Relaxed surfaces of UTaO5 (C2/c)

Miller indices refer to the conventional cell with roughly a = 8.8 Å, b = 6.5 Å, c = 7.6 Å, beta = 115.5°. A slab's termination, or an adsorbate's site, needn't be the most stable one. Unless it was free, the lattice is the bulk crystal's, which may come from another functional.

A (11-2) slab with OH added as an adsorbate (1 H, 31 O, 6 Ta and 6 U atoms, net moment 1 μB), relaxed in r2SCAN+U with the first 14 atoms held:
44
Lattice="5.4719 0 0 -0.6104 10.9303 0 0 0 24.7566" pbc="T T F"
O 1.038 1.16 6.587
O 3.792 9.683 6.749
O 0.968 4.139 7.445
O 3.747 4.162 7.359
O 3.904 6.924 7.556
Ta 5.467 0.049 7.686
O 3.902 1.27 7.754
U 2.332 2.547 7.783
O 0.985 9.63 7.822
Ta 5.075 5.386 7.947
U 2.538 8.432 7.979
O 1.01 6.745 8.512
O 0.982 1.151 9.131
O 3.971 9.934 9.27
O 4.833 5.079 9.772
O 2.756 2.987 9.914
O 2.224 8.306 10.358
U 0.844 6.692 11.034
O 2.392 5.408 11.089
O 4.858 8.034 11.074
Ta 3.536 9.539 11.104
O 2.844 0.125 11.213
U 1.352 1.451 11.231
O 5.249 2.723 11.226
Ta 3.861 4.102 11.189
O -0.591 10.774 11.915
O 4.931 5.186 12.368
O 2.75 3.023 12.477
O 3.167 9.178 12.999
O 1.307 7.123 13.116
O 1.08 1.419 13.788
Ta 2.549 2.753 14.307
U 4.533 10.688 14.257
O 3.985 6.926 14.49
Ta 2.176 8.21 14.518
O 0.724 9.496 14.556
O 3.683 1.261 14.714
O 3.853 4.021 14.689
U -0.131 5.61 14.748
O 1.159 4.029 14.916
O 3.41 9.441 15.472
O 1.418 6.933 15.653
O 4.73 5.542 16.723
H 3.87 5.826 17.056

A (11-2) slab with OH added as an adsorbate (1 H, 31 O, 6 Ta and 6 U atoms, net moment 1 μB), relaxed in r2SCAN+U with the first 14 atoms held:
44
Lattice="5.4719 0 0 -0.6104 10.9303 0 0 0 24.7566" pbc="T T F"
O 1.038 1.16 6.587
O 3.792 9.683 6.749
O 0.968 4.139 7.445
O 3.747 4.162 7.359
O 3.904 6.924 7.556
Ta 5.467 0.049 7.686
O 3.902 1.27 7.754
U 2.332 2.547 7.783
O 0.985 9.63 7.822
Ta 5.075 5.386 7.947
U 2.538 8.432 7.979
O 1.01 6.745 8.512
O 0.982 1.151 9.131
O 3.971 9.934 9.27
O 4.828 5.085 9.771
O 2.748 2.976 9.913
O 2.231 8.303 10.357
U 0.849 6.696 11.031
O 2.378 5.392 11.079
O 4.863 8.039 11.077
Ta 3.543 9.544 11.102
O 2.843 0.119 11.217
U 1.358 1.457 11.225
O 5.244 2.722 11.213
Ta 3.867 4.106 11.197
O -0.59 10.778 11.907
O 4.918 5.187 12.377
O 2.759 3.022 12.483
O 3.186 9.185 13.007
O 1.336 7.143 13.097
O 1.067 1.423 13.785
Ta 2.535 2.747 14.311
U 4.517 10.688 14.254
O 3.986 6.922 14.542
Ta 2.162 8.218 14.512
O 0.733 9.505 14.56
O 3.673 1.274 14.731
O 3.815 4.037 14.718
U -0.146 5.598 14.779
O 1.13 4.023 14.919
O 3.419 9.458 15.471
O 1.395 6.945 15.645
O 4.784 5.493 16.773
H 3.956 5.799 17.16

A (11-2) slab with O added as an adsorbate (31 O, 6 Ta and 6 U atoms, net moment 2 μB), relaxed in r2SCAN+U with the first 14 atoms held:
43
Lattice="5.4719 0 0 -0.6104 10.9303 0 0 0 24.7566" pbc="T T F"
O 1.038 1.16 6.587
O 3.792 9.683 6.749
O 0.968 4.139 7.445
O 3.747 4.162 7.359
O 3.904 6.924 7.556
Ta 5.467 0.049 7.686
O 3.902 1.27 7.754
U 2.332 2.547 7.783
O 0.985 9.63 7.822
Ta 5.075 5.386 7.947
U 2.538 8.432 7.979
O 1.01 6.745 8.512
O 0.982 1.151 9.131
O 3.971 9.934 9.27
O 4.901 5.02 9.759
O 2.834 2.971 9.89
O 2.125 8.371 10.348
U 0.856 6.684 11.029
O 2.545 5.451 11.082
O 4.722 7.964 11.078
Ta 3.575 9.461 11.109
O 2.767 0.201 11.179
U 1.357 1.432 11.249
O -0.078 2.669 11.234
Ta 3.845 4.126 11.197
O 4.844 10.783 11.815
O 5.067 5.12 12.327
O 2.788 3.003 12.413
O 1.318 7.163 12.938
O 3.104 9.282 12.986
O 1.219 1.349 13.569
Ta 2.613 2.656 14.281
O 3.768 6.845 14.342
U 4.557 10.619 14.291
O 0.618 9.458 14.4
O 4.067 3.819 14.539
Ta 2.332 8.073 14.49
O 3.735 1.123 14.76
U -0.132 5.483 14.777
O 1.366 3.808 15.009
O 1.228 6.975 15.536
O 3.347 9.334 15.505
O 4.853 5.368 16.498

A (11-2) slab with O added as an adsorbate (31 O, 6 Ta and 6 U atoms), relaxed in r2SCAN+U with the first 14 atoms held:
43
Lattice="5.4719 0 0 -0.6104 10.9303 0 0 0 24.7566" pbc="T T F"
O 1.038 1.16 6.587
O 3.792 9.683 6.749
O 0.968 4.139 7.445
O 3.747 4.162 7.359
O 3.904 6.924 7.556
Ta 5.467 0.049 7.686
O 3.902 1.27 7.754
U 2.332 2.547 7.783
O 0.985 9.63 7.822
Ta 5.075 5.386 7.947
U 2.538 8.432 7.979
O 1.01 6.745 8.512
O 0.982 1.151 9.131
O 3.971 9.934 9.27
O 4.85 5.074 9.771
O 2.752 2.971 9.906
O 2.22 8.312 10.366
O 2.406 5.429 11.01
U 0.844 6.688 11.041
O 4.865 8.05 11.105
Ta 3.526 9.542 11.1
O 2.853 0.141 11.192
U 1.357 1.461 11.229
O 5.214 2.691 11.247
Ta 3.864 4.112 11.189
O -0.597 10.777 11.935
O 2.655 3.126 12.447
O 4.939 5.177 12.362
O 3.133 9.169 12.993
O 1.312 6.962 13.15
O 1.267 1.307 13.805
U 4.618 10.604 14.224
Ta 2.676 2.717 14.267
O 0.576 9.428 14.344
O 3.888 1.029 14.487
O 3.831 6.813 14.476
Ta 2.4 7.995 14.516
O 4.226 3.689 14.556
U 0 5.52 14.777
O 1.524 3.938 15.017
O 3.403 9.384 15.465
O 1.271 7.058 15.675
O 4.958 5.29 16.474

A (11-2) slab with O added as an adsorbate (31 O, 6 Ta and 6 U atoms), relaxed in r2SCAN+U with the first 14 atoms held:
43
Lattice="5.4719 0 0 -0.6104 10.9303 0 0 0 24.7566" pbc="T T F"
O 1.038 1.16 6.587
O 3.792 9.683 6.749
O 0.968 4.139 7.445
O 3.747 4.162 7.359
O 3.904 6.924 7.556
Ta 5.467 0.049 7.686
O 3.902 1.27 7.754
U 2.332 2.547 7.783
O 0.985 9.63 7.822
Ta 5.075 5.386 7.947
U 2.538 8.432 7.979
O 1.01 6.745 8.512
O 0.982 1.151 9.131
O 3.971 9.934 9.27
O 4.813 5.089 9.766
O 2.714 3.018 9.895
O 2.233 8.312 10.333
O 2.301 5.472 10.943
U 0.837 6.702 10.987
O 4.891 7.946 10.965
Ta 3.485 9.613 11.102
O 2.896 0.156 11.21
U 1.32 1.462 11.244
Ta 3.855 4.086 11.212
O 5.11 2.677 11.251
O -0.527 10.715 11.81
O 4.924 5.215 12.328
O 2.601 3.211 12.445
O 1.379 7.171 12.886
O 3.249 9.126 12.974
O 1.242 1.347 13.555
Ta 2.614 2.631 14.263
U 4.603 10.563 14.277
O 0.684 9.43 14.403
O 4.16 3.722 14.512
O 3.747 6.738 14.459
Ta 2.357 8.017 14.48
O 3.77 1.061 14.635
U -0.129 5.394 14.835
O 1.445 3.728 15.14
O 1.187 6.919 15.496
O 3.361 9.296 15.485
O 4.883 5.249 16.562

A (11-2) slab (30 O, 6 Ta and 6 U atoms, net moment 2 μB), relaxed in r2SCAN+U with the first 14 atoms held:
42
Lattice="5.4719 0 0 -0.6104 10.9303 0 0 0 24.7566" pbc="T T F"
O 1.038 1.16 6.587
O 3.792 9.683 6.749
O 0.968 4.139 7.445
O 3.747 4.162 7.359
O 3.904 6.924 7.556
Ta 5.467 0.049 7.686
O 3.902 1.27 7.754
U 2.332 2.547 7.783
O 0.985 9.63 7.822
Ta 5.075 5.386 7.947
U 2.538 8.432 7.979
O 1.01 6.745 8.512
O 0.982 1.151 9.131
O 3.971 9.934 9.27
O 4.818 5.09 9.757
O 2.722 3.015 9.898
O 2.25 8.29 10.346
O 2.288 5.47 10.909
U 0.845 6.699 10.985
O 4.927 7.961 10.994
Ta 3.487 9.605 11.115
O 2.899 0.143 11.21
Ta 3.845 4.059 11.172
U 1.328 1.454 11.281
O 5.105 2.675 11.282
O -0.529 10.713 11.814
O 4.913 5.243 12.261
O 2.618 3.282 12.473
O 1.354 7.003 13.024
O 3.231 9.106 12.973
O 1.279 1.365 13.507
Ta 2.685 2.717 14.299
U 4.618 10.588 14.261
O 0.67 9.432 14.369
U 0.067 5.517 14.525
Ta 2.389 8.014 14.549
O 3.806 1.109 14.62
O 3.797 6.785 14.562
O 4.115 3.85 14.659
O 1.413 3.714 15.165
O 3.36 9.355 15.503
O 1.233 6.982 15.634

A (11-2) slab with O2H added as an adsorbate (1 H, 32 O, 6 Ta and 6 U atoms, net moment 1 μB), relaxed in r2SCAN+U with the first 14 atoms held:
45
Lattice="5.4719 0 0 -0.6104 10.9303 0 0 0 24.7566" pbc="T T F"
O 1.038 1.16 6.587
O 3.792 9.683 6.749
O 0.968 4.139 7.445
O 3.747 4.162 7.359
O 3.904 6.924 7.556
Ta 5.467 0.049 7.686
O 3.902 1.27 7.754
U 2.332 2.547 7.783
O 0.985 9.63 7.822
Ta 5.075 5.386 7.947
U 2.538 8.432 7.979
O 1.01 6.745 8.512
O 0.982 1.151 9.131
O 3.971 9.934 9.27
O 4.829 5.099 9.775
O 2.754 2.964 9.917
O 2.243 8.289 10.359
U 0.852 6.695 11.036
O 2.365 5.369 11.073
O 4.874 8.054 11.094
Ta 3.547 9.542 11.105
O 2.83 0.111 11.194
U 1.364 1.458 11.22
O 5.276 2.744 11.197
Ta 3.874 4.112 11.191
O 4.864 10.795 11.913
O 4.888 5.183 12.399
O 2.817 3 12.493
O 3.152 9.203 13.005
O 1.34 7.119 13.089
O 1.088 1.423 13.794
Ta 2.517 2.731 14.298
U 4.498 10.67 14.255
O 3.908 6.933 14.507
Ta 2.152 8.19 14.514
O 0.699 9.502 14.514
O 3.699 1.296 14.735
O 1.071 4.018 14.786
O 3.704 4.104 14.843
U -0.209 5.581 14.796
O 3.37 9.449 15.476
O 1.265 6.99 15.651
O -0.137 4.873 16.861
H 3.513 5.406 17.089
O 4.354 5.898 17.062

A (11-2) slab with O2H added as an adsorbate (1 H, 32 O, 6 Ta and 6 U atoms, net moment 1 μB), relaxed in r2SCAN+U with the first 14 atoms held:
45
Lattice="5.4719 0 0 -0.6104 10.9303 0 0 0 24.7566" pbc="T T F"
O 1.038 1.16 6.587
O 3.792 9.683 6.749
O 0.968 4.139 7.445
O 3.747 4.162 7.359
O 3.904 6.924 7.556
Ta 5.467 0.049 7.686
O 3.902 1.27 7.754
U 2.332 2.547 7.783
O 0.985 9.63 7.822
Ta 5.075 5.386 7.947
U 2.538 8.432 7.979
O 1.01 6.745 8.512
O 0.982 1.151 9.131
O 3.971 9.934 9.27
O 4.851 5.071 9.769
O 2.743 2.953 9.919
O 2.215 8.322 10.36
O 2.413 5.414 11.011
U 0.847 6.691 11.03
O 4.846 8.052 11.098
Ta 3.536 9.541 11.097
O 2.846 0.138 11.196
U 1.365 1.467 11.219
O 5.225 2.687 11.236
Ta 3.874 4.125 11.201
O 4.868 10.785 11.949
O 4.946 5.153 12.373
O 2.692 3.123 12.491
O 1.364 7.086 13.047
O 3.15 9.191 13.01
O 1.264 1.307 13.835
U 4.576 10.577 14.234
Ta 2.627 2.671 14.289
O 0.552 9.424 14.384
O 3.886 1.067 14.53
O 3.8 6.802 14.472
Ta 2.379 7.964 14.48
O 4.141 3.752 14.722
U -0.052 5.432 14.885
O 1.474 3.866 15.097
O 3.371 9.383 15.465
O 1.236 6.972 15.634
O -0.151 4.855 16.972
H 3.443 5.241 17.023
O 4.236 5.804 16.995

A (11-2) slab with OH added as an adsorbate (1 H, 31 O, 6 Ta and 6 U atoms, net moment 1 μB), relaxed in r2SCAN+U with the first 14 atoms held:
44
Lattice="5.4719 0 0 -0.6104 10.9303 0 0 0 24.7566" pbc="T T F"
O 1.038 1.16 6.587
O 3.792 9.683 6.749
O 0.968 4.139 7.445
O 3.747 4.162 7.359
O 3.904 6.924 7.556
Ta 5.467 0.049 7.686
O 3.902 1.27 7.754
U 2.332 2.547 7.783
O 0.985 9.63 7.822
Ta 5.075 5.386 7.947
U 2.538 8.432 7.979
O 1.01 6.745 8.512
O 0.982 1.151 9.131
O 3.971 9.934 9.27
O 4.833 5.089 9.763
O 2.791 2.966 9.923
O 2.234 8.298 10.338
O 2.383 5.411 11.043
U 0.846 6.692 10.952
O 4.874 8.036 11.035
Ta 3.527 9.54 11.094
O 2.85 0.105 11.19
O -0.129 2.811 11.229
Ta 3.807 4.029 11.206
U 1.394 1.478 11.277
O -0.58 10.763 11.885
O 4.878 5.257 12.358
O 2.865 3.041 12.533
O 3.155 9.142 12.989
O 1.223 7.067 13.133
O 1.217 1.383 13.66
O 3.944 1.12 14.121
U 4.598 10.703 14.148
U -0.102 5.692 14.424
O 0.521 9.488 14.356
Ta 2.579 2.808 14.511
O 1.297 4.165 14.625
O 3.75 6.942 14.597
Ta 2.27 8.132 14.566
O 4.012 3.971 14.865
O 3.201 9.56 15.461
O 1.142 7.086 15.66
O 2.359 1.93 16.194
H 2.636 1.063 16.495

A (11-2) slab with OH added as an adsorbate (1 H, 31 O, 6 Ta and 6 U atoms, net moment 1 μB), relaxed in r2SCAN+U with the first 14 atoms held:
44
Lattice="5.4719 0 0 -0.6104 10.9303 0 0 0 24.7566" pbc="T T F"
O 1.038 1.16 6.587
O 3.792 9.683 6.749
O 0.968 4.139 7.445
O 3.747 4.162 7.359
O 3.904 6.924 7.556
Ta 5.467 0.049 7.686
O 3.902 1.27 7.754
U 2.332 2.547 7.783
O 0.985 9.63 7.822
Ta 5.075 5.386 7.947
U 2.538 8.432 7.979
O 1.01 6.745 8.512
O 0.982 1.151 9.131
O 3.971 9.934 9.27
O 4.838 5.073 9.758
O 2.787 2.952 9.933
O 2.237 8.307 10.329
U 0.851 6.695 10.93
O 2.389 5.413 10.997
O 4.89 8.045 11.008
Ta 3.535 9.543 11.097
O 2.854 0.107 11.243
O 5.314 2.785 11.246
Ta 3.795 4.036 11.211
U 1.382 1.475 11.28
O -0.58 10.758 11.906
O 4.874 5.265 12.333
O 2.828 3.08 12.555
O 3.197 9.062 12.967
O 1.27 7.066 13.103
O 1.208 1.368 13.676
U 4.679 10.68 14.195
O 1.234 4.301 14.38
U -0.048 5.674 14.404
O 3.886 1.229 14.522
Ta 2.685 2.704 14.526
O 3.98 6.881 14.522
Ta 2.258 8.193 14.528
O 0.806 9.471 14.515
O 3.966 4.01 14.916
O 3.448 9.403 15.442
O 1.319 6.933 15.609
O 1.891 2.385 16.234
H 1.158 2.79 16.698
